Relaxed surfaces of PtTeGe (Pca21)

Miller indices refer to the conventional cell with roughly a = 6.2 Å, b = 6.2 Å, c = 6.2 Å. A slab's termination, or an adsorbate's site, needn't be the most stable one. Unless it was free, the lattice is the bulk crystal's, which may come from another functional.

A (010) slab (8 Ge, 8 Pt and 8 Te atoms), relaxed in r2SCAN+rVV10:
24
Lattice="6.2537 0 0 0 6.2676 0 0 0 25.1598" pbc="T T F"
Te 4.002 0.755 7.058
Te 0.875 2.378 7.058
Pt 3.195 3.17 8.081
Pt 0.068 6.231 8.081
Ge 5.52 3.918 8.597
Ge 2.393 5.483 8.597
Ge 5.336 0.817 10.168
Ge 2.209 2.317 10.168
Pt 3.082 0.079 10.856
Pt 6.209 3.055 10.856
Te 3.78 3.878 11.684
Te 0.653 5.524 11.684
Te 3.78 0.744 13.476
Te 0.653 2.39 13.476
Pt 3.082 3.213 14.304
Pt 6.209 6.188 14.304
Ge 5.336 3.951 14.992
Ge 2.209 5.451 14.992
Ge 5.52 0.785 16.563
Ge 2.393 2.349 16.563
Pt 3.195 0.036 17.079
Pt 0.068 3.097 17.079
Te 4.002 3.889 18.102
Te 0.875 5.512 18.102
